Relaxed structures from a DFT study of O2 adsorbed on Ir(111) precovered with 2.9 PF3 per nm²

They can include metastable forms and reference structures, such as a clean host or a free molecule. Learned potentials proposed many of the starting structures, and made any amorphous part.

A slab (F9Ir96O2P3), relaxed in rev-vdW-DF2 with the first 64 atoms held:
110
Lattice="10.9144 0 0 -5.4572 9.4522 0 0 0 27.5" pbc="T T F"
Ir 1.364 0.788 6
Ir 4.093 0.788 6
Ir 6.822 0.788 6
Ir 9.55 0.788 6
Ir 0 3.151 6
Ir 2.729 3.151 6
Ir 5.457 3.151 6
Ir 8.186 3.151 6
Ir -1.364 5.514 6
Ir 1.364 5.514 6
Ir 4.093 5.514 6
Ir 6.822 5.514 6
Ir -2.729 7.877 6
Ir 0 7.877 6
Ir 2.729 7.877 6
Ir 5.457 7.877 6
Ir 0 0 8.228
Ir 2.729 0 8.228
Ir 5.457 0 8.228
Ir 8.186 0 8.228
Ir -1.364 2.363 8.228
Ir 1.364 2.363 8.228
Ir 4.093 2.363 8.228
Ir 6.822 2.363 8.228
Ir -2.729 4.726 8.228
Ir 0 4.726 8.228
Ir 2.729 4.726 8.228
Ir 5.457 4.726 8.228
Ir -4.093 7.089 8.228
Ir -1.364 7.089 8.228
Ir 1.364 7.089 8.228
Ir 4.093 7.089 8.228
Ir 0 1.575 10.456
Ir 2.729 1.575 10.456
Ir 5.457 1.575 10.456
Ir 8.186 1.575 10.456
Ir -1.364 3.938 10.456
Ir 1.364 3.938 10.456
Ir 4.093 3.938 10.456
Ir 6.822 3.938 10.456
Ir -2.729 6.301 10.456
Ir 0 6.301 10.456
Ir 2.729 6.301 10.456
Ir 5.457 6.301 10.456
Ir -4.093 8.665 10.456
Ir -1.364 8.665 10.456
Ir 1.364 8.665 10.456
Ir 4.093 8.665 10.456
Ir 1.364 0.788 12.684
Ir 4.093 0.788 12.684
Ir 6.822 0.788 12.684
Ir 9.55 0.788 12.684
Ir 0 3.151 12.684
Ir 2.729 3.151 12.684
Ir 5.457 3.151 12.684
Ir 8.186 3.151 12.684
Ir -1.364 5.514 12.684
Ir 1.364 5.514 12.684
Ir 4.093 5.514 12.684
Ir 6.822 5.514 12.684
Ir -2.729 7.877 12.684
Ir 0 7.877 12.684
Ir 2.729 7.877 12.684
Ir 5.457 7.877 12.684
Ir 2.733 0.019 14.926
Ir 4.075 2.347 14.92
Ir -1.365 2.375 14.895
Ir 1.355 2.365 14.883
Ir 6.825 2.363 14.885
Ir -2.712 4.726 14.9
Ir 0.011 4.709 14.95
Ir 2.709 4.715 14.922
Ir 5.465 4.737 14.891
Ir -1.356 7.082 14.897
Ir 1.37 7.096 14.915
Ir 4.102 7.076 14.901
Ir 6.821 7.079 14.902
Ir 0.013 9.445 14.906
Ir 2.721 9.44 14.909
Ir 5.458 9.446 14.889
Ir -0.031 1.528 17.039
Ir 4.156 3.953 17.036
Ir 5.479 1.589 17.068
Ir 8.188 1.577 17.058
Ir 6.829 3.92 17.057
Ir -2.701 6.318 17.067
Ir 0.002 6.316 17.072
Ir 2.74 6.294 17.066
Ir -4.081 8.675 17.064
Ir -1.369 8.653 17.069
Ir 4.115 8.671 17.064
Ir 2.741 1.586 17.191
Ir 1.42 3.925 17.176
Ir -1.363 3.93 17.294
Ir 5.475 6.309 17.3
Ir 1.369 8.665 17.304
O 2.421 2.147 19.057
O 1.756 3.39 19.051
P -1.41 3.854 19.454
P 5.49 6.318 19.458
P 1.328 8.683 19.462
F 7.821 0.122 20.236
F -0.878 2.58 20.194
F 8.117 3.966 20.188
F 5.089 5.015 20.233
F 6.829 6.636 20.213
F 1.549 7.339 20.241
F 4.564 7.331 20.223
F 0.027 9.159 20.199
F -0.637 4.949 20.268

A slab (F9Ir96O2P3), relaxed in rev-vdW-DF2 with the first 64 atoms held:
110
Lattice="10.9144 0 0 -5.4572 9.4522 0 0 0 27.5" pbc="T T F"
Ir 1.364 0.788 6
Ir 4.093 0.788 6
Ir 6.822 0.788 6
Ir 9.55 0.788 6
Ir 0 3.151 6
Ir 2.729 3.151 6
Ir 5.457 3.151 6
Ir 8.186 3.151 6
Ir -1.364 5.514 6
Ir 1.364 5.514 6
Ir 4.093 5.514 6
Ir 6.822 5.514 6
Ir -2.729 7.877 6
Ir 0 7.877 6
Ir 2.729 7.877 6
Ir 5.457 7.877 6
Ir 0 0 8.228
Ir 2.729 0 8.228
Ir 5.457 0 8.228
Ir 8.186 0 8.228
Ir -1.364 2.363 8.228
Ir 1.364 2.363 8.228
Ir 4.093 2.363 8.228
Ir 6.822 2.363 8.228
Ir -2.729 4.726 8.228
Ir 0 4.726 8.228
Ir 2.729 4.726 8.228
Ir 5.457 4.726 8.228
Ir -4.093 7.089 8.228
Ir -1.364 7.089 8.228
Ir 1.364 7.089 8.228
Ir 4.093 7.089 8.228
Ir 0 1.575 10.456
Ir 2.729 1.575 10.456
Ir 5.457 1.575 10.456
Ir 8.186 1.575 10.456
Ir -1.364 3.938 10.456
Ir 1.364 3.938 10.456
Ir 4.093 3.938 10.456
Ir 6.822 3.938 10.456
Ir -2.729 6.301 10.456
Ir 0 6.301 10.456
Ir 2.729 6.301 10.456
Ir 5.457 6.301 10.456
Ir -4.093 8.665 10.456
Ir -1.364 8.665 10.456
Ir 1.364 8.665 10.456
Ir 4.093 8.665 10.456
Ir 1.364 0.788 12.684
Ir 4.093 0.788 12.684
Ir 6.822 0.788 12.684
Ir 9.55 0.788 12.684
Ir 0 3.151 12.684
Ir 2.729 3.151 12.684
Ir 5.457 3.151 12.684
Ir 8.186 3.151 12.684
Ir -1.364 5.514 12.684
Ir 1.364 5.514 12.684
Ir 4.093 5.514 12.684
Ir 6.822 5.514 12.684
Ir -2.729 7.877 12.684
Ir 0 7.877 12.684
Ir 2.729 7.877 12.684
Ir 5.457 7.877 12.684
Ir 5.458 0 14.892
Ir 8.204 0.015 14.898
Ir 1.369 2.355 14.891
Ir 4.095 2.371 14.91
Ir 6.836 2.357 14.898
Ir 9.545 2.37 14.946
Ir -0.022 4.704 14.919
Ir 2.739 4.717 14.899
Ir 5.45 4.719 14.906
Ir 8.175 4.715 14.886
Ir -4.076 7.084 14.948
Ir -1.397 7.07 14.917
Ir 1.371 7.085 14.879
Ir 4.113 7.093 14.884
Ir -5.447 9.45 14.909
Ir -2.734 9.441 14.908
Ir 6.785 3.92 17.037
Ir 0.072 6.327 17.044
Ir 5.46 1.544 17.066
Ir 0.033 1.577 17.07
Ir 2.735 1.57 17.067
Ir 1.375 3.93 17.067
Ir 2.738 6.32 17.061
Ir 5.445 6.299 17.064
Ir 1.37 8.646 17.054
Ir 4.1 8.64 17.068
Ir -1.325 8.665 17.064
Ir -1.334 3.965 17.162
Ir -2.679 6.267 17.18
Ir 8.187 1.563 17.282
Ir 4.09 3.934 17.303
Ir -4.081 8.672 17.311
O -1.659 4.487 19.046
O -2.389 5.694 19.048
P 8.132 1.506 19.445
P 4.048 3.945 19.461
P -4.001 8.723 19.468
F 7.701 0.174 20.16
F 1.141 0.615 20.215
F 9.449 1.773 20.25
F 7.183 2.489 20.217
F 4.118 2.578 20.232
F 2.803 4.553 20.197
F 5.171 4.712 20.241
F -2.654 8.383 20.193
F 5.961 7.779 20.282

A slab (F9Ir96O2P3), relaxed in rev-vdW-DF2 with the first 64 atoms held:
110
Lattice="10.9144 0 0 -5.4572 9.4522 0 0 0 27.5" pbc="T T F"
Ir 1.364 0.788 6
Ir 4.093 0.788 6
Ir 6.822 0.788 6
Ir 9.55 0.788 6
Ir 0 3.151 6
Ir 2.729 3.151 6
Ir 5.457 3.151 6
Ir 8.186 3.151 6
Ir -1.364 5.514 6
Ir 1.364 5.514 6
Ir 4.093 5.514 6
Ir 6.822 5.514 6
Ir -2.729 7.877 6
Ir 0 7.877 6
Ir 2.729 7.877 6
Ir 5.457 7.877 6
Ir 0 0 8.228
Ir 2.729 0 8.228
Ir 5.457 0 8.228
Ir 8.186 0 8.228
Ir -1.364 2.363 8.228
Ir 1.364 2.363 8.228
Ir 4.093 2.363 8.228
Ir 6.822 2.363 8.228
Ir -2.729 4.726 8.228
Ir 0 4.726 8.228
Ir 2.729 4.726 8.228
Ir 5.457 4.726 8.228
Ir -4.093 7.089 8.228
Ir -1.364 7.089 8.228
Ir 1.364 7.089 8.228
Ir 4.093 7.089 8.228
Ir 0 1.575 10.456
Ir 2.729 1.575 10.456
Ir 5.457 1.575 10.456
Ir 8.186 1.575 10.456
Ir -1.364 3.938 10.456
Ir 1.364 3.938 10.456
Ir 4.093 3.938 10.456
Ir 6.822 3.938 10.456
Ir -2.729 6.301 10.456
Ir 0 6.301 10.456
Ir 2.729 6.301 10.456
Ir 5.457 6.301 10.456
Ir -4.093 8.665 10.456
Ir -1.364 8.665 10.456
Ir 1.364 8.665 10.456
Ir 4.093 8.665 10.456
Ir 1.364 0.788 12.684
Ir 4.093 0.788 12.684
Ir 6.822 0.788 12.684
Ir 9.55 0.788 12.684
Ir 0 3.151 12.684
Ir 2.729 3.151 12.684
Ir 5.457 3.151 12.684
Ir 8.186 3.151 12.684
Ir -1.364 5.514 12.684
Ir 1.364 5.514 12.684
Ir 4.093 5.514 12.684
Ir 6.822 5.514 12.684
Ir -2.729 7.877 12.684
Ir 0 7.877 12.684
Ir 2.729 7.877 12.684
Ir 5.457 7.877 12.684
Ir 2.734 0.002 14.898
Ir 1.371 2.36 14.896
Ir 4.088 2.352 14.915
Ir 6.833 2.366 14.887
Ir -2.721 4.722 14.907
Ir -0.009 4.716 14.905
Ir 2.729 4.727 14.894
Ir 5.467 4.738 14.899
Ir -4.096 7.101 14.941
Ir -1.363 7.082 14.891
Ir 1.368 7.097 14.911
Ir 4.102 7.084 14.902
Ir 0.012 9.444 14.905
Ir 2.72 9.445 14.906
Ir 5.456 9.447 14.886
Ir -1.341 2.361 14.95
Ir -0.005 1.522 17.108
Ir 5.463 1.587 17.066
Ir 8.169 1.575 17.065
Ir 4.086 3.921 17.059
Ir 6.813 3.913 17.065
Ir 1.382 3.958 17.063
Ir -2.708 6.313 17.07
Ir 0.002 6.293 17.066
Ir 2.73 6.27 17.068
Ir -1.357 8.637 17.059
Ir 4.069 8.65 17.054
Ir -4.112 8.658 17.113
Ir 2.769 1.591 17.158
Ir -1.36 3.935 17.307
Ir 5.457 6.28 17.302
Ir 1.358 8.66 17.305
O 0.937 0.509 18.782
O 2.182 1.239 19.018
P -1.342 3.952 19.465
P 5.466 6.291 19.46
P 1.34 8.664 19.462
F 7.773 0.169 20.233
F -0.334 3.034 20.234
F 8.264 3.549 20.236
F 4.824 5.091 20.24
F -1.041 5.298 20.218
F 6.841 6.345 20.217
F 1.67 7.334 20.229
F 4.749 7.466 20.216
F 0.014 9.034 20.213

A slab (F9Ir96O2P3), relaxed in rev-vdW-DF2 with the first 64 atoms held:
110
Lattice="10.9144 0 0 -5.4572 9.4522 0 0 0 27.5" pbc="T T F"
Ir 1.364 0.788 6
Ir 4.093 0.788 6
Ir 6.822 0.788 6
Ir 9.55 0.788 6
Ir 0 3.151 6
Ir 2.729 3.151 6
Ir 5.457 3.151 6
Ir 8.186 3.151 6
Ir -1.364 5.514 6
Ir 1.364 5.514 6
Ir 4.093 5.514 6
Ir 6.822 5.514 6
Ir -2.729 7.877 6
Ir 0 7.877 6
Ir 2.729 7.877 6
Ir 5.457 7.877 6
Ir 0 0 8.228
Ir 2.729 0 8.228
Ir 5.457 0 8.228
Ir 8.186 0 8.228
Ir -1.364 2.363 8.228
Ir 1.364 2.363 8.228
Ir 4.093 2.363 8.228
Ir 6.822 2.363 8.228
Ir -2.729 4.726 8.228
Ir 0 4.726 8.228
Ir 2.729 4.726 8.228
Ir 5.457 4.726 8.228
Ir -4.093 7.089 8.228
Ir -1.364 7.089 8.228
Ir 1.364 7.089 8.228
Ir 4.093 7.089 8.228
Ir 0 1.575 10.456
Ir 2.729 1.575 10.456
Ir 5.457 1.575 10.456
Ir 8.186 1.575 10.456
Ir -1.364 3.938 10.456
Ir 1.364 3.938 10.456
Ir 4.093 3.938 10.456
Ir 6.822 3.938 10.456
Ir -2.729 6.301 10.456
Ir 0 6.301 10.456
Ir 2.729 6.301 10.456
Ir 5.457 6.301 10.456
Ir -4.093 8.665 10.456
Ir -1.364 8.665 10.456
Ir 1.364 8.665 10.456
Ir 4.093 8.665 10.456
Ir 1.364 0.788 12.684
Ir 4.093 0.788 12.684
Ir 6.822 0.788 12.684
Ir 9.55 0.788 12.684
Ir 0 3.151 12.684
Ir 2.729 3.151 12.684
Ir 5.457 3.151 12.684
Ir 8.186 3.151 12.684
Ir -1.364 5.514 12.684
Ir 1.364 5.514 12.684
Ir 4.093 5.514 12.684
Ir 6.822 5.514 12.684
Ir -2.729 7.877 12.684
Ir 0 7.877 12.684
Ir 2.729 7.877 12.684
Ir 5.457 7.877 12.684
Ir -0.002 0.004 14.887
Ir 2.742 0.012 14.899
Ir 1.382 2.365 14.897
Ir 4.095 2.367 14.931
Ir 6.829 2.364 14.881
Ir -2.718 4.718 14.912
Ir -0.002 4.716 14.909
Ir 2.736 4.715 14.912
Ir 5.455 4.714 14.901
Ir -4.087 7.11 14.929
Ir -1.356 7.083 14.883
Ir 1.365 7.093 14.911
Ir 4.09 7.082 14.881
Ir 2.719 9.448 14.906
Ir 0.013 9.451 14.911
Ir -1.339 2.362 14.951
Ir -0.002 1.515 17.109
Ir 2.75 1.563 17.125
Ir 5.482 1.568 17.067
Ir 8.172 1.575 17.069
Ir 6.826 3.927 17.063
Ir 1.362 3.954 17.062
Ir -2.73 6.315 17.072
Ir -0.005 6.3 17.067
Ir 2.744 6.29 17.065
Ir 5.462 6.305 17.064
Ir -4.118 8.632 17.135
Ir -1.355 8.63 17.058
Ir 4.079 8.629 17.06
Ir -1.359 3.934 17.304
Ir 4.105 3.941 17.3
Ir 1.367 8.656 17.313
O 0.94 0.503 18.783
O 2.196 1.22 19.006
P -1.36 3.965 19.462
P 4.112 3.968 19.459
P 1.371 8.659 19.468
F 7.522 0.393 20.23
F 4.648 2.71 20.228
F -0.697 2.784 20.249
F 8.177 3.996 20.219
F 2.755 4.151 20.223
F 4.945 5.067 20.209
F -0.663 5.157 20.213
F 2.054 7.469 20.232
F 0.002 8.665 20.233

A slab (F9Ir96O2P3), relaxed in rev-vdW-DF2 with the first 64 atoms held:
110
Lattice="10.9144 0 0 -5.4572 9.4522 0 0 0 27.5" pbc="T T F"
Ir 1.364 0.788 6
Ir 4.093 0.788 6
Ir 6.822 0.788 6
Ir 9.55 0.788 6
Ir 0 3.151 6
Ir 2.729 3.151 6
Ir 5.457 3.151 6
Ir 8.186 3.151 6
Ir -1.364 5.514 6
Ir 1.364 5.514 6
Ir 4.093 5.514 6
Ir 6.822 5.514 6
Ir -2.729 7.877 6
Ir 0 7.877 6
Ir 2.729 7.877 6
Ir 5.457 7.877 6
Ir 0 0 8.228
Ir 2.729 0 8.228
Ir 5.457 0 8.228
Ir 8.186 0 8.228
Ir -1.364 2.363 8.228
Ir 1.364 2.363 8.228
Ir 4.093 2.363 8.228
Ir 6.822 2.363 8.228
Ir -2.729 4.726 8.228
Ir 0 4.726 8.228
Ir 2.729 4.726 8.228
Ir 5.457 4.726 8.228
Ir -4.093 7.089 8.228
Ir -1.364 7.089 8.228
Ir 1.364 7.089 8.228
Ir 4.093 7.089 8.228
Ir 0 1.575 10.456
Ir 2.729 1.575 10.456
Ir 5.457 1.575 10.456
Ir 8.186 1.575 10.456
Ir -1.364 3.938 10.456
Ir 1.364 3.938 10.456
Ir 4.093 3.938 10.456
Ir 6.822 3.938 10.456
Ir -2.729 6.301 10.456
Ir 0 6.301 10.456
Ir 2.729 6.301 10.456
Ir 5.457 6.301 10.456
Ir -4.093 8.665 10.456
Ir -1.364 8.665 10.456
Ir 1.364 8.665 10.456
Ir 4.093 8.665 10.456
Ir 1.364 0.788 12.684
Ir 4.093 0.788 12.684
Ir 6.822 0.788 12.684
Ir 9.55 0.788 12.684
Ir 0 3.151 12.684
Ir 2.729 3.151 12.684
Ir 5.457 3.151 12.684
Ir 8.186 3.151 12.684
Ir -1.364 5.514 12.684
Ir 1.364 5.514 12.684
Ir 4.093 5.514 12.684
Ir 6.822 5.514 12.684
Ir -2.729 7.877 12.684
Ir 0 7.877 12.684
Ir 2.729 7.877 12.684
Ir 5.457 7.877 12.684
Ir 1.407 2.348 14.914
Ir 6.815 2.369 14.883
Ir 9.552 2.357 14.882
Ir -2.737 4.74 14.9
Ir 0.01 4.726 14.892
Ir 2.742 4.716 14.904
Ir 5.453 4.72 14.906
Ir -4.078 7.096 14.948
Ir -1.371 7.076 14.898
Ir 1.37 7.096 14.909
Ir 4.099 7.082 14.889
Ir -5.43 9.43 14.919
Ir -2.707 9.441 14.889
Ir 0.016 9.445 14.906
Ir 2.723 9.441 14.903
Ir 4.086 2.356 14.95
Ir -0.048 1.6 17.039
Ir -1.304 8.638 17.035
Ir 5.491 1.568 17.067
Ir 8.195 1.592 17.061
Ir -1.346 3.914 17.06
Ir 1.346 3.942 17.07
Ir 6.836 3.917 17.064
Ir 0.021 6.278 17.062
Ir 2.746 6.292 17.065
Ir 5.442 6.304 17.072
Ir 4.11 8.652 17.069
Ir 2.696 1.546 17.171
Ir -4.104 8.699 17.174
Ir 4.106 3.943 17.304
Ir -2.712 6.285 17.281
Ir 1.393 8.66 17.305
O 2.442 0.968 19.046
O -3.742 9.212 19.051
P -2.644 6.225 19.443
P 4.032 3.99 19.462
P 1.44 8.669 19.462
F 2.682 3.672 20.19
F -2.226 4.889 20.158
F 4.373 5.327 20.211
F -1.68 7.197 20.21
F 1.381 7.301 20.231
F 2.685 9.284 20.194
F 0.316 9.429 20.248
F 4.97 3.028 20.273
F 6.961 6.508 20.256

A slab (F9Ir96P3), relaxed in rev-vdW-DF2 with the first 64 atoms held:
108
Lattice="10.9144 0 0 -5.4572 9.4522 0 0 0 27.5" pbc="T T F"
Ir 1.364 0.788 6
Ir 4.093 0.788 6
Ir 6.822 0.788 6
Ir 9.55 0.788 6
Ir 0 3.151 6
Ir 2.729 3.151 6
Ir 5.457 3.151 6
Ir 8.186 3.151 6
Ir -1.364 5.514 6
Ir 1.364 5.514 6
Ir 4.093 5.514 6
Ir 6.822 5.514 6
Ir -2.729 7.877 6
Ir 0 7.877 6
Ir 2.729 7.877 6
Ir 5.457 7.877 6
Ir 0 0 8.228
Ir 2.729 0 8.228
Ir 5.457 0 8.228
Ir 8.186 0 8.228
Ir -1.364 2.363 8.228
Ir 1.364 2.363 8.228
Ir 4.093 2.363 8.228
Ir 6.822 2.363 8.228
Ir -2.729 4.726 8.228
Ir 0 4.726 8.228
Ir 2.729 4.726 8.228
Ir 5.457 4.726 8.228
Ir -4.093 7.089 8.228
Ir -1.364 7.089 8.228
Ir 1.364 7.089 8.228
Ir 4.093 7.089 8.228
Ir 0 1.575 10.456
Ir 2.729 1.575 10.456
Ir 5.457 1.575 10.456
Ir 8.186 1.575 10.456
Ir -1.364 3.938 10.456
Ir 1.364 3.938 10.456
Ir 4.093 3.938 10.456
Ir 6.822 3.938 10.456
Ir -2.729 6.301 10.456
Ir 0 6.301 10.456
Ir 2.729 6.301 10.456
Ir 5.457 6.301 10.456
Ir -4.093 8.665 10.456
Ir -1.364 8.665 10.456
Ir 1.364 8.665 10.456
Ir 4.093 8.665 10.456
Ir 1.364 0.788 12.684
Ir 4.093 0.788 12.684
Ir 6.822 0.788 12.684
Ir 9.55 0.788 12.684
Ir 0 3.151 12.684
Ir 2.729 3.151 12.684
Ir 5.457 3.151 12.684
Ir 8.186 3.151 12.684
Ir -1.364 5.514 12.684
Ir 1.364 5.514 12.684
Ir 4.093 5.514 12.684
Ir 6.822 5.514 12.684
Ir -2.729 7.877 12.684
Ir 0 7.877 12.684
Ir 2.729 7.877 12.684
Ir 5.457 7.877 12.684
Ir -1.364 2.372 14.91
Ir 1.36 2.365 14.887
Ir 4.103 2.362 14.896
Ir 6.832 2.361 14.893
Ir -2.72 4.721 14.908
Ir -0.007 4.72 14.912
Ir 2.731 4.732 14.898
Ir 5.467 4.739 14.912
Ir -1.357 7.08 14.893
Ir 1.371 7.098 14.916
Ir 4.103 7.083 14.909
Ir 6.815 7.074 14.911
Ir -2.724 9.443 14.895
Ir 0.017 9.443 14.908
Ir 2.725 9.442 14.915
Ir 5.453 9.447 14.898
Ir 0.03 1.553 17.068
Ir 2.735 1.57 17.078
Ir 5.456 1.588 17.071
Ir 8.191 1.576 17.066
Ir 1.397 3.923 17.072
Ir 4.092 3.912 17.065
Ir 6.823 3.911 17.07
Ir -2.7 6.312 17.069
Ir 0.006 6.3 17.066
Ir 2.733 6.27 17.071
Ir -4.072 8.675 17.069
Ir -1.377 8.66 17.067
Ir 4.119 8.68 17.068
Ir -1.35 3.93 17.307
Ir 5.466 6.297 17.298
Ir 1.371 8.661 17.296
P -1.341 3.903 19.462
P 5.486 6.311 19.454
P 1.354 8.666 19.453
F 7.791 0.169 20.225
F -0.453 2.85 20.215
F 8.227 3.648 20.232
F 4.871 5.099 20.239
F -0.877 5.186 20.242
F 6.862 6.393 20.21
F 1.679 7.337 20.226
F 4.751 7.469 20.223
F 0.032 9.044 20.212
